Relaxed structures from a DFT study of Ga on N's site in GaN (P63mc)

They can include metastable forms and reference structures, such as a clean host or a free molecule. Learned potentials proposed many of the starting structures, and made any amorphous part.

A periodic cell (Ga151N149, charge -1, net moment 1 μB), relaxed in DD-r2SCAN (18.4% exact exchange):
300
Lattice="15.8551 0 0 -7.9275 13.7309 0 0 0 15.4707" pbc="T T T"
Ga -0.006 1.825 0
Ga 3.166 1.83 0.002
Ga 12.683 1.832 0
Ga -1.597 4.548 0
Ga 1.619 4.508 0.003
Ga -4.829 10.084 0.005
Ga 4.829 10.074 0.003
Ga 7.927 10.074 0.002
Ga -6.36 12.826 0.001
Ga 3.19 12.842 0
Ga 6.343 12.823 0
Ga -3.222 12.875 0.005
Ga 0.086 7.1 0.122
Ga 1.818 10.115 0.129
Ga -1.794 10.201 0.103
N -0.004 1.829 1.946
N 3.164 1.832 1.948
N 6.34 1.832 1.943
N 9.514 1.833 1.943
N 12.684 1.831 1.945
N -1.592 4.564 1.948
N 4.76 4.572 1.943
N 7.93 4.576 1.945
N 11.098 4.576 1.943
N 6.349 7.323 1.943
N 9.512 7.325 1.943
N 7.923 10.075 1.948
N -6.354 12.822 1.947
N 3.179 12.828 1.949
N 6.341 12.82 1.946
N 1.594 4.559 1.952
N -3.17 7.329 1.952
N 3.178 7.319 1.95
N -4.787 10.078 1.954
N 4.776 10.071 1.952
N -3.194 12.839 1.954
N -0.004 12.814 1.952
N 0.007 7.251 2.052
N -1.67 10.12 2.065
N 1.651 10.1 2.055
Ga -0.016 9.163 2.492
Ga 1.581 0.918 2.582
Ga 4.75 0.928 2.584
Ga 7.927 0.917 2.57
Ga 11.1 0.922 2.58
Ga 14.267 0.917 2.581
Ga -0.001 3.66 2.58
Ga 3.178 3.656 2.584
Ga 6.346 3.66 2.576
Ga 9.514 3.662 2.577
Ga 12.679 3.658 2.58
Ga -1.606 6.39 2.607
Ga 1.615 6.384 2.619
Ga 4.766 6.403 2.571
Ga 7.932 6.406 2.576
Ga 11.098 6.409 2.57
Ga 3.207 9.14 2.62
Ga -3.213 9.154 2.615
Ga 6.351 9.151 2.584
Ga 9.5 9.154 2.584
Ga -4.768 11.907 2.582
Ga -1.606 11.938 2.616
Ga 1.59 11.929 2.609
Ga 4.757 11.902 2.58
Ga 7.923 11.903 2.582
N 1.583 0.918 4.527
N 4.754 0.925 4.528
N 7.927 0.927 4.517
N 11.099 0.921 4.524
N 14.267 0.917 4.526
N -0.001 3.659 4.524
N 3.176 3.66 4.527
N 6.345 3.662 4.523
N 9.513 3.662 4.523
N 12.68 3.659 4.524
N -1.601 6.398 4.545
N 4.768 6.402 4.518
N 7.929 6.406 4.523
N 11.089 6.403 4.517
N -0.004 9.156 4.488
N 6.346 9.151 4.527
N 9.503 9.152 4.527
N -4.765 11.905 4.526
N 1.586 11.92 4.546
N 4.758 11.902 4.524
N 7.924 11.901 4.527
N 1.603 6.396 4.551
N -3.197 9.147 4.552
N 3.19 9.145 4.551
N -1.592 11.927 4.553
Ga -0.001 7.33 5.127
Ga -1.588 10.071 5.125
Ga 1.579 10.067 5.127
Ga -0.002 1.831 5.16
Ga 3.169 1.832 5.162
Ga 6.343 1.834 5.158
Ga 9.512 1.834 5.157
Ga 12.682 1.832 5.16
Ga -1.588 4.569 5.159
Ga 1.587 4.566 5.162
Ga 4.761 4.576 5.158
Ga 7.929 4.577 5.157
Ga 11.096 4.577 5.157
Ga -3.186 7.317 5.159
Ga 3.187 7.314 5.163
Ga 6.346 7.321 5.158
Ga 9.511 7.322 5.158
Ga -4.772 10.075 5.162
Ga 4.767 10.074 5.162
Ga 7.925 10.07 5.162
Ga -6.347 12.819 5.16
Ga -3.184 12.826 5.162
Ga -0.001 12.832 5.161
Ga 3.177 12.823 5.16
Ga 6.341 12.818 5.16
N -0.002 1.829 7.103
N 3.169 1.831 7.104
N 6.342 1.833 7.103
N 9.513 1.833 7.102
N 12.683 1.831 7.104
N -1.587 4.565 7.097
N 1.586 4.563 7.098
N 4.759 4.575 7.102
N 7.928 4.577 7.103
N 11.097 4.577 7.102
N -3.184 7.316 7.092
N 0 7.318 7.078
N 3.185 7.315 7.094
N 6.345 7.322 7.102
N 9.512 7.323 7.103
N -4.772 10.077 7.098
N -1.593 10.074 7.077
N 1.59 10.072 7.078
N 4.768 10.076 7.099
N 7.926 10.071 7.104
N -6.348 12.819 7.103
N -3.185 12.825 7.099
N 0 12.831 7.093
N 3.181 12.823 7.098
N 6.342 12.818 7.103
Ga 1.583 0.917 7.738
Ga 4.755 0.919 7.739
Ga 7.927 0.919 7.742
Ga 11.098 0.918 7.739
Ga 14.268 0.916 7.738
Ga -0.001 3.66 7.737
Ga 3.173 3.661 7.738
Ga 6.343 3.661 7.739
Ga 9.514 3.662 7.739
Ga 12.682 3.661 7.739
Ga -1.594 6.403 7.703
Ga 1.594 6.402 7.702
Ga 4.762 6.405 7.741
Ga 7.929 6.407 7.739
Ga 11.096 6.407 7.741
Ga -3.183 9.151 7.701
Ga -0.002 9.155 7.695
Ga 3.18 9.15 7.703
Ga 6.344 9.153 7.739
Ga 9.51 9.154 7.739
Ga -4.762 11.903 7.737
Ga -1.589 11.912 7.701
Ga 1.586 11.91 7.704
Ga 4.757 11.903 7.738
Ga 7.925 11.902 7.738
N -1.607 6.394 9.634
N 1.609 6.393 9.633
N -3.198 9.143 9.631
N 3.195 9.142 9.634
N -0.002 9.155 9.634
N -1.589 11.929 9.632
N 1.586 11.925 9.636
N 1.583 0.917 9.68
N 4.755 0.921 9.679
N 7.928 0.918 9.684
N 11.099 0.918 9.681
N 14.268 0.916 9.681
N -0.001 3.662 9.678
N 3.175 3.659 9.679
N 6.345 3.661 9.682
N 9.514 3.661 9.682
N 12.682 3.66 9.681
N 4.763 6.404 9.682
N 7.93 6.407 9.682
N 11.097 6.407 9.683
N 6.346 9.152 9.679
N 9.508 9.153 9.68
N -4.76 11.902 9.677
N 4.755 11.901 9.679
N 7.925 11.902 9.68
Ga 0.002 7.289 10.214
Ga -1.62 10.09 10.214
Ga 1.614 10.084 10.217
Ga -0.002 1.833 10.315
Ga 3.17 1.831 10.314
Ga 6.343 1.829 10.318
Ga 9.512 1.83 10.318
Ga 12.683 1.832 10.316
Ga -1.587 4.581 10.313
Ga 1.588 4.578 10.309
Ga 4.759 4.576 10.317
Ga 7.929 4.576 10.317
Ga 11.099 4.579 10.318
Ga -3.166 7.329 10.307
Ga 3.17 7.324 10.303
Ga 6.344 7.322 10.317
Ga 9.515 7.324 10.318
Ga -4.758 10.069 10.31
Ga 4.756 10.066 10.31
Ga 7.927 10.07 10.314
Ga -6.344 12.816 10.315
Ga -3.171 12.817 10.31
Ga -0.002 12.809 10.307
Ga 3.166 12.815 10.313
Ga 6.339 12.816 10.316
N 0.008 7.243 12.111
N -1.659 10.112 12.107
N 1.654 10.101 12.115
N 1.592 4.567 12.249
N -4.768 10.074 12.25
N -3.181 12.824 12.249
N -0.003 1.831 12.258
N 3.168 1.83 12.254
N 6.345 1.827 12.261
N 9.511 1.829 12.261
N 12.683 1.831 12.257
N -1.587 4.575 12.256
N 4.761 4.575 12.26
N 7.931 4.576 12.259
N 11.1 4.581 12.261
N -3.158 7.332 12.256
N 3.17 7.324 12.251
N 6.346 7.32 12.26
N 9.518 7.323 12.261
N 4.766 10.069 12.25
N 7.927 10.072 12.254
N -6.349 12.82 12.257
N -0.001 12.801 12.256
N 3.17 12.817 12.256
N 6.34 12.818 12.258
Ga -0.003 9.151 12.59
Ga 1.584 0.918 12.89
Ga 4.754 0.915 12.889
Ga 7.928 0.898 12.897
Ga 11.097 0.912 12.889
Ga 14.267 0.917 12.89
Ga 0.002 3.666 12.887
Ga 3.173 3.659 12.888
Ga 6.346 3.658 12.894
Ga 9.516 3.661 12.894
Ga 12.687 3.664 12.889
Ga -1.556 6.425 12.885
Ga 1.572 6.413 12.881
Ga 4.753 6.41 12.893
Ga 7.933 6.407 12.894
Ga 11.115 6.417 12.897
Ga -3.156 9.177 12.89
Ga 3.158 9.163 12.881
Ga 6.344 9.154 12.888
Ga 9.513 9.157 12.889
Ga -4.759 11.902 12.888
Ga -1.597 11.878 12.89
Ga 1.584 11.866 12.885
Ga 4.753 11.897 12.888
Ga 7.924 11.901 12.89
N 1.579 0.92 14.837
N 7.933 0.905 14.842
N 11.105 0.93 14.834
N 14.266 0.917 14.836
N 4.741 0.953 14.831
N 0.002 3.647 14.838
N 3.199 3.633 14.83
N 12.676 3.65 14.834
N 6.354 3.657 14.837
N 9.518 3.661 14.838
N 1.664 6.291 14.826
N -1.584 6.362 14.84
N 4.775 6.398 14.838
N 7.939 6.401 14.837
N 11.113 6.411 14.842
N 3.302 9.147 14.828
N 6.379 9.145 14.83
N 9.475 9.15 14.831
N -3.3 9.174 14.834
Ga -0.036 9.173 14.78
N -4.787 11.918 14.838
N 1.625 11.924 14.841
N 4.769 11.906 14.838
N 7.92 11.904 14.837
N -1.669 12.014 14.832
Ga 6.346 1.825 15.465
Ga 9.511 1.828 15.467
Ga 4.767 4.571 15.465
Ga 7.934 4.574 15.469
Ga 11.102 4.582 15.466
Ga 3.177 7.319 15.464
Ga 6.354 7.318 15.466
Ga 9.522 7.324 15.465
Ga -3.143 7.353 15.467
Ga -0.012 12.781 15.467

A periodic cell (Ga151N149, charge +1, net moment 3 μB), relaxed in r2SCAN:
300
Lattice="15.919 0 0 -7.9595 13.7863 0 0 0 15.5531" pbc="T T T"
Ga -0.001 1.826 0.002
Ga 3.18 1.837 0.003
Ga 6.368 1.845 -0.001
Ga 9.548 1.845 -0.001
Ga 12.737 1.837 0.003
Ga -1.621 4.529 0.007
Ga 1.618 4.529 0.007
Ga 4.781 4.594 -0.001
Ga 7.958 4.596 0
Ga 11.135 4.594 -0.001
Ga -3.191 7.349 0.01
Ga 3.189 7.349 0.01
Ga 6.371 7.348 -0.001
Ga 9.545 7.348 -0.001
Ga -4.849 10.12 0.007
Ga 4.846 10.12 0.007
Ga 7.958 10.113 0.003
Ga -6.38 12.874 0.002
Ga -3.229 12.925 0.007
Ga -0.001 12.874 0.01
Ga 3.227 12.925 0.007
Ga 6.377 12.874 0.002
Ga -0.001 7.029 0.122
Ga -1.874 10.272 0.122
Ga 1.871 10.272 0.122
N -0.001 1.835 1.954
N 3.18 1.837 1.954
N 6.365 1.84 1.952
N 9.552 1.84 1.952
N 12.736 1.837 1.954
N -1.597 4.584 1.958
N 1.595 4.584 1.958
N 4.775 4.594 1.952
N 7.958 4.596 1.953
N 11.142 4.594 1.952
N -0.001 7.301 2.026
N -3.185 7.353 1.962
N 3.183 7.353 1.962
N 6.368 7.354 1.952
N 9.548 7.354 1.952
N -4.789 10.112 1.958
N -1.638 10.136 2.026
N 1.635 10.136 2.026
N 4.786 10.112 1.958
N 7.958 10.113 1.954
N -6.372 12.869 1.954
N -3.193 12.877 1.958
N -0.001 12.868 1.962
N 3.19 12.877 1.958
N 6.369 12.869 1.954
Ga 1.589 0.919 2.597
Ga 4.772 0.93 2.6
Ga 7.958 0.93 2.593
Ga 11.144 0.93 2.6
Ga 14.327 0.919 2.597
Ga -0.001 3.668 2.6
Ga 3.19 3.669 2.6
Ga 6.368 3.678 2.594
Ga 9.548 3.678 2.594
Ga 12.726 3.669 2.6
Ga -1.623 6.409 2.633
Ga 1.62 6.409 2.633
Ga 4.784 6.428 2.593
Ga 7.958 6.432 2.594
Ga 11.132 6.428 2.593
Ga -3.221 9.178 2.633
Ga -0.001 9.191 2.568
Ga 3.218 9.178 2.633
Ga 6.376 9.188 2.6
Ga 9.54 9.188 2.6
Ga 7.958 11.949 2.597
Ga -4.784 11.952 2.6
Ga -1.6 11.986 2.633
Ga 1.597 11.986 2.633
Ga 4.782 11.952 2.6
N 1.591 0.919 4.547
N 4.774 0.923 4.549
N 7.958 0.925 4.544
N 11.142 0.923 4.549
N 14.326 0.919 4.547
N -0.001 3.674 4.548
N 3.186 3.675 4.548
N 6.367 3.677 4.545
N 9.549 3.677 4.545
N 12.731 3.675 4.549
N 4.78 6.431 4.544
N 7.958 6.433 4.545
N 11.137 6.431 4.544
N -0.001 9.191 4.529
N 6.37 9.189 4.549
N 9.547 9.189 4.549
N -4.779 11.95 4.548
N 4.777 11.95 4.548
N 7.958 11.948 4.547
N -1.602 6.427 4.569
N 1.599 6.427 4.569
N -3.195 9.187 4.569
N 3.193 9.187 4.569
N -1.595 11.959 4.569
N 1.592 11.959 4.569
Ga -0.001 1.835 5.188
Ga 3.182 1.838 5.189
Ga 6.366 1.842 5.188
Ga 9.55 1.842 5.188
Ga 12.735 1.838 5.189
Ga -1.595 4.583 5.192
Ga 1.592 4.583 5.192
Ga 4.778 4.594 5.188
Ga 7.958 4.596 5.186
Ga 11.139 4.594 5.188
Ga -3.198 7.345 5.195
Ga 3.196 7.345 5.195
Ga -0.001 7.352 5.18
Ga 6.369 7.351 5.188
Ga 9.547 7.351 5.188
Ga -4.789 10.115 5.192
Ga -1.594 10.11 5.18
Ga 1.591 10.11 5.18
Ga 4.786 10.115 5.192
Ga 7.958 10.111 5.189
Ga -6.372 12.869 5.188
Ga -3.195 12.875 5.192
Ga -0.001 12.882 5.195
Ga 3.192 12.875 5.192
Ga 6.369 12.869 5.188
N -0.001 1.836 7.138
N 3.182 1.838 7.139
N 6.366 1.84 7.139
N 9.55 1.84 7.139
N 12.735 1.838 7.139
N -1.594 4.586 7.138
N 1.591 4.586 7.138
N 4.776 4.595 7.139
N 7.958 4.596 7.138
N 11.141 4.595 7.139
N -3.194 7.348 7.137
N 3.191 7.348 7.137
N -0.001 7.351 7.136
N 6.368 7.352 7.139
N 9.549 7.352 7.139
N -4.785 10.114 7.138
N -1.595 10.111 7.136
N 1.593 10.111 7.136
N 4.783 10.114 7.138
N 7.958 10.111 7.139
N -6.371 12.868 7.138
N -3.193 12.873 7.138
N -0.001 12.877 7.137
N 3.19 12.873 7.138
N 6.368 12.868 7.138
Ga 1.59 0.919 7.777
Ga 4.774 0.923 7.778
Ga 7.958 0.927 7.781
Ga 11.143 0.923 7.778
Ga 14.326 0.919 7.777
Ga -0.001 3.671 7.778
Ga 3.186 3.674 7.778
Ga 6.367 3.677 7.778
Ga 9.549 3.677 7.778
Ga 12.731 3.674 7.778
Ga -1.603 6.425 7.756
Ga 1.6 6.425 7.756
Ga 4.781 6.43 7.781
Ga 7.958 6.432 7.778
Ga 11.136 6.43 7.781
Ga -3.198 9.187 7.756
Ga -0.001 9.191 7.761
Ga 3.195 9.187 7.756
Ga 6.37 9.189 7.778
Ga 9.546 9.189 7.778
Ga 7.958 11.949 7.777
Ga -4.782 11.951 7.778
Ga -1.596 11.961 7.756
Ga 1.593 11.961 7.756
Ga 4.779 11.951 7.778
N 1.59 0.919 9.729
N 4.774 0.924 9.729
N 7.958 0.923 9.733
N 11.142 0.924 9.729
N 14.326 0.919 9.729
N -0.001 3.675 9.729
N 3.186 3.674 9.729
N 6.367 3.677 9.731
N 9.549 3.677 9.731
N 12.73 3.674 9.73
N -1.611 6.42 9.705
N 1.609 6.42 9.705
N 4.777 6.432 9.733
N 7.958 6.433 9.731
N 11.139 6.432 9.733
N -3.206 9.182 9.705
N -0.001 9.191 9.733
N 3.204 9.182 9.705
N 6.37 9.189 9.73
N 9.546 9.189 9.73
N -4.779 11.949 9.729
N 4.776 11.949 9.729
N 7.958 11.949 9.729
N -1.596 11.971 9.705
N 1.594 11.971 9.705
Ga -0.001 7.305 10.281
Ga -1.634 10.134 10.281
Ga 1.632 10.134 10.281
Ga -0.001 1.836 10.367
Ga 3.181 1.838 10.366
Ga 6.366 1.841 10.369
Ga 9.55 1.841 10.369
Ga 12.735 1.838 10.366
Ga -1.597 4.586 10.363
Ga 1.594 4.586 10.363
Ga 4.777 4.594 10.369
Ga 7.958 4.596 10.368
Ga 11.14 4.594 10.369
Ga -3.189 7.351 10.361
Ga 3.186 7.351 10.361
Ga 6.369 7.352 10.369
Ga 9.548 7.352 10.369
Ga -4.787 10.112 10.363
Ga 4.785 10.112 10.363
Ga 7.958 10.112 10.366
Ga -6.371 12.869 10.367
Ga -3.192 12.875 10.363
Ga -0.001 12.872 10.361
Ga 3.189 12.875 10.363
Ga 6.369 12.869 10.367
N -0.001 7.293 12.233
N -1.645 10.14 12.233
N 1.642 10.14 12.232
N -0.001 1.836 12.321
N 3.18 1.837 12.317
N 6.367 1.838 12.323
N 9.549 1.838 12.323
N 12.736 1.837 12.317
N -1.595 4.588 12.317
N 1.592 4.588 12.317
N 4.775 4.597 12.323
N 7.958 4.596 12.321
N 11.142 4.597 12.323
N -3.18 7.356 12.323
N 3.177 7.356 12.323
N 6.366 7.352 12.323
N 9.551 7.352 12.323
N -4.785 10.113 12.317
N 4.782 10.113 12.317
N 7.958 10.113 12.317
N -6.371 12.869 12.321
N -3.191 12.873 12.317
N -0.001 12.861 12.323
N 3.189 12.873 12.317
N 6.368 12.869 12.321
Ga -0.001 9.191 12.536
Ga -1.595 6.422 12.947
Ga 1.592 6.422 12.947
Ga -3.196 9.195 12.947
Ga 3.193 9.195 12.948
Ga -1.602 11.956 12.947
Ga 1.6 11.956 12.947
Ga 1.59 0.919 12.958
Ga 4.772 0.925 12.953
Ga 7.958 0.92 12.961
Ga 11.144 0.925 12.953
Ga 14.326 0.919 12.958
Ga -0.001 3.671 12.956
Ga 3.187 3.672 12.953
Ga 6.368 3.678 12.96
Ga 9.548 3.677 12.96
Ga 12.73 3.672 12.953
Ga 4.775 6.433 12.961
Ga 7.958 6.432 12.96
Ga 11.141 6.433 12.961
Ga 6.372 9.19 12.953
Ga 9.544 9.19 12.953
Ga 7.958 11.949 12.958
Ga -4.782 11.951 12.956
Ga 4.779 11.951 12.956
N 1.591 0.919 14.913
N 4.769 0.945 14.907
N 7.958 0.92 14.916
N 11.148 0.945 14.907
N 14.325 0.919 14.913
N -0.001 3.663 14.916
N 3.202 3.658 14.907
N 6.37 3.678 14.913
N 9.547 3.678 14.913
N 12.714 3.659 14.907
N -1.633 6.36 14.911
N 1.63 6.36 14.911
N 4.775 6.433 14.916
N 7.958 6.43 14.913
N 11.141 6.433 14.916
N -3.269 9.193 14.911
Ga -0.002 9.191 14.857
N 3.266 9.193 14.911
N 6.392 9.183 14.907
N 9.525 9.183 14.907
N 7.958 11.948 14.913
N -4.788 11.955 14.916
N -1.637 12.019 14.911
N 1.634 12.019 14.911
N 4.786 11.955 14.916

A periodic cell (Ga151N149, net moment 2 μB), relaxed in r2SCAN:
300
Lattice="15.919 0 0 -7.9595 13.7863 0 0 0 15.5531" pbc="T T T"
Ga -0.001 1.829 0
Ga 3.181 1.837 0.001
Ga 12.737 1.837 0.001
Ga -1.614 4.543 0.003
Ga 1.613 4.543 0.003
Ga 7.959 4.595 -0.001
Ga -3.178 7.357 0.004
Ga 3.176 7.357 0.004
Ga -4.833 10.117 0.003
Ga 4.831 10.117 0.003
Ga 7.959 10.112 0.001
Ga -6.377 12.872 0
Ga -3.219 12.913 0.003
Ga -0.001 12.86 0.004
Ga 3.218 12.912 0.003
Ga 6.375 12.872 0
Ga -0.001 7.086 0.154
Ga -1.824 10.243 0.154
Ga 1.822 10.243 0.154
N -0.001 1.835 1.954
N 3.18 1.837 1.953
N 6.365 1.84 1.952
N 9.552 1.84 1.952
N 12.737 1.837 1.953
N -1.599 4.581 1.958
N 1.597 4.581 1.958
N 4.776 4.593 1.952
N 7.959 4.595 1.953
N 11.142 4.593 1.952
N -3.185 7.353 1.963
N 3.183 7.353 1.963
N 6.37 7.353 1.952
N 9.548 7.353 1.952
N -4.792 10.112 1.958
N 4.79 10.112 1.958
N 7.959 10.113 1.953
N -6.371 12.869 1.954
N -3.194 12.88 1.958
N -0.001 12.868 1.963
N 3.192 12.88 1.958
N 6.37 12.869 1.954
N -0.001 7.283 2.068
N -1.653 10.145 2.068
N 1.652 10.145 2.069
Ga -0.001 9.191 2.548
Ga 1.59 0.919 2.595
Ga 4.772 0.929 2.597
Ga 7.959 0.928 2.59
Ga 11.146 0.929 2.597
Ga 14.327 0.919 2.595
Ga -0.001 3.67 2.597
Ga 3.19 3.669 2.597
Ga 6.368 3.677 2.593
Ga 9.549 3.677 2.593
Ga 12.728 3.669 2.597
Ga -1.623 6.406 2.64
Ga 1.622 6.406 2.64
Ga 4.782 6.429 2.59
Ga 7.959 6.432 2.593
Ga 11.135 6.429 2.59
Ga -3.224 9.178 2.64
Ga 3.223 9.178 2.64
Ga 6.377 9.189 2.597
Ga 9.541 9.189 2.597
Ga 7.959 11.949 2.595
Ga -4.782 11.951 2.596
Ga -1.601 11.989 2.64
Ga 1.6 11.989 2.64
Ga 4.781 11.951 2.596
N 1.592 0.919 4.547
N 4.774 0.925 4.547
N 7.959 0.929 4.542
N 11.143 0.925 4.547
N 14.326 0.919 4.547
N -0.001 3.673 4.547
N 3.188 3.673 4.547
N 6.368 3.677 4.545
N 9.55 3.677 4.545
N 12.73 3.673 4.547
N 4.784 6.429 4.542
N 7.959 6.432 4.545
N 11.134 6.429 4.542
N -0.001 9.191 4.526
N 6.372 9.189 4.547
N 9.546 9.189 4.547
N 7.959 11.948 4.547
N -4.78 11.95 4.547
N 4.778 11.95 4.547
N -1.608 6.422 4.576
N 1.606 6.422 4.576
N -3.202 9.184 4.576
N 3.201 9.184 4.576
N -1.595 11.967 4.576
N 1.594 11.967 4.576
Ga -0.001 1.835 5.188
Ga 3.183 1.838 5.189
Ga 6.367 1.842 5.187
Ga 9.551 1.842 5.187
Ga 12.735 1.838 5.189
Ga -1.595 4.581 5.193
Ga 1.594 4.581 5.193
Ga 4.778 4.594 5.187
Ga 7.959 4.595 5.186
Ga 11.14 4.594 5.187
Ga -3.201 7.343 5.195
Ga 3.199 7.343 5.195
Ga -0.001 7.353 5.17
Ga 6.37 7.351 5.187
Ga 9.548 7.351 5.187
Ga -4.79 10.115 5.193
Ga -1.592 10.11 5.17
Ga 1.591 10.11 5.17
Ga 4.789 10.115 5.193
Ga 7.959 10.11 5.189
Ga -6.371 12.869 5.188
Ga -3.196 12.876 5.193
Ga -0.001 12.886 5.195
Ga 3.194 12.876 5.193
Ga 6.369 12.869 5.188
N -0.001 1.835 7.139
N 3.182 1.838 7.14
N 6.367 1.84 7.139
N 9.551 1.84 7.139
N 12.735 1.838 7.14
N -1.593 4.582 7.136
N 1.592 4.582 7.136
N 4.776 4.594 7.139
N 7.959 4.595 7.139
N 11.141 4.594 7.139
N -3.197 7.346 7.133
N -0.001 7.346 7.124
N 3.196 7.346 7.133
N 6.369 7.352 7.139
N 9.549 7.352 7.139
N -4.789 10.116 7.136
N -1.598 10.113 7.124
N 1.597 10.113 7.124
N 4.788 10.116 7.137
N 7.959 10.111 7.14
N -6.371 12.869 7.139
N -3.196 12.875 7.136
N -0.001 12.882 7.133
N 3.195 12.875 7.137
N 6.369 12.869 7.139
Ga -1.603 6.425 7.749
Ga 1.601 6.425 7.749
Ga -3.197 9.187 7.748
Ga -0.001 9.191 7.745
Ga 3.196 9.187 7.749
Ga -1.595 11.961 7.748
Ga 1.594 11.961 7.749
Ga 1.591 0.919 7.779
Ga 4.774 0.923 7.781
Ga 7.959 0.926 7.783
Ga 11.143 0.923 7.781
Ga 14.327 0.919 7.779
Ga -0.001 3.672 7.78
Ga 3.186 3.674 7.781
Ga 6.368 3.677 7.78
Ga 9.55 3.677 7.78
Ga 12.732 3.674 7.781
Ga 4.781 6.43 7.783
Ga 7.959 6.433 7.78
Ga 11.137 6.43 7.783
Ga 6.37 9.19 7.781
Ga 9.547 9.19 7.781
Ga 7.959 11.949 7.779
Ga -4.78 11.951 7.78
Ga 4.779 11.951 7.78
N 1.591 0.919 9.73
N 4.775 0.924 9.731
N 7.959 0.924 9.734
N 11.143 0.924 9.731
N 14.327 0.919 9.73
N -0.001 3.675 9.73
N 3.187 3.674 9.731
N 6.368 3.677 9.732
N 9.55 3.677 9.732
N 12.731 3.674 9.731
N -1.615 6.418 9.689
N 1.614 6.418 9.689
N 4.779 6.431 9.734
N 7.959 6.433 9.732
N 11.139 6.431 9.734
N -3.209 9.179 9.689
N -0.001 9.191 9.695
N 3.208 9.179 9.689
N 6.371 9.189 9.731
N 9.547 9.189 9.731
N -4.777 11.949 9.73
N 4.776 11.949 9.73
N 7.959 11.949 9.73
N -1.595 11.976 9.689
N 1.593 11.976 9.689
Ga -0.001 7.314 10.268
Ga -1.627 10.13 10.268
Ga 1.625 10.13 10.268
Ga -0.001 1.838 10.37
Ga 3.183 1.838 10.369
Ga 6.367 1.839 10.371
Ga 9.551 1.839 10.371
Ga 12.735 1.838 10.369
Ga -1.595 4.594 10.365
Ga 1.594 4.594 10.365
Ga 4.776 4.595 10.371
Ga 7.959 4.596 10.37
Ga 11.142 4.595 10.371
Ga -3.183 7.354 10.359
Ga 3.182 7.354 10.359
Ga 6.368 7.352 10.371
Ga 9.55 7.352 10.371
Ga -4.779 10.108 10.365
Ga 4.778 10.108 10.365
Ga 7.959 10.111 10.369
Ga -6.369 12.867 10.37
Ga -3.185 12.87 10.365
Ga -0.001 12.866 10.359
Ga 3.183 12.87 10.365
Ga 6.367 12.867 10.37
N -0.001 7.276 12.18
N -1.659 10.149 12.18
N 1.658 10.148 12.18
N -0.001 1.836 12.322
N 3.182 1.838 12.32
N 6.369 1.838 12.324
N 9.549 1.838 12.324
N 12.736 1.838 12.32
N -1.596 4.589 12.318
N 1.594 4.589 12.318
N 4.776 4.597 12.324
N 7.959 4.595 12.322
N 11.142 4.597 12.324
N -3.176 7.358 12.32
N 3.175 7.358 12.32
N 6.366 7.351 12.324
N 9.552 7.351 12.324
N -4.783 10.11 12.318
N 4.782 10.11 12.318
N 7.959 10.111 12.32
N -6.37 12.868 12.322
N -3.188 12.873 12.318
N -0.001 12.858 12.32
N 3.187 12.873 12.318
N 6.369 12.868 12.322
Ga -0.001 9.191 12.625
Ga -1.573 6.439 12.943
Ga 1.572 6.439 12.943
Ga -3.17 9.205 12.943
Ga 3.169 9.205 12.943
Ga -1.598 11.929 12.943
Ga 1.597 11.929 12.943
Ga 1.592 0.919 12.958
Ga 4.774 0.921 12.955
Ga 7.959 0.91 12.961
Ga 11.143 0.921 12.955
Ga 14.326 0.919 12.958
Ga -0.001 3.676 12.955
Ga 3.184 3.675 12.955
Ga 6.368 3.677 12.961
Ga 9.55 3.677 12.961
Ga 12.734 3.675 12.955
Ga 4.767 6.438 12.961
Ga 7.959 6.433 12.961
Ga 11.151 6.438 12.961
Ga 6.369 9.191 12.955
Ga 9.549 9.191 12.955
Ga -4.777 11.948 12.955
Ga 4.775 11.948 12.955
Ga 7.959 11.948 12.958
Ga -0.001 9.191 14.832
N 1.591 0.919 14.913
N 4.769 0.942 14.909
N 7.959 0.916 14.917
N 11.149 0.942 14.909
N 14.327 0.919 14.913
N -0.001 3.663 14.915
N 3.2 3.66 14.909
N 6.37 3.678 14.914
N 9.548 3.678 14.914
N 12.718 3.66 14.909
N -1.62 6.369 14.912
N 1.619 6.369 14.912
N 4.772 6.435 14.917
N 7.959 6.43 14.914
N 11.146 6.435 14.917
N -3.255 9.2 14.912
N 3.253 9.2 14.912
N 6.389 9.185 14.909
N 9.528 9.185 14.909
N 7.959 11.948 14.913
N -4.788 11.955 14.915
N -1.635 12.005 14.912
N 1.634 12.005 14.912
N 4.787 11.955 14.915
Ga 6.369 1.841 15.55
Ga 9.548 1.841 15.55
Ga 4.779 4.596 15.55
Ga 11.139 4.596 15.55
Ga 6.368 7.349 15.55
Ga 9.549 7.349 15.55
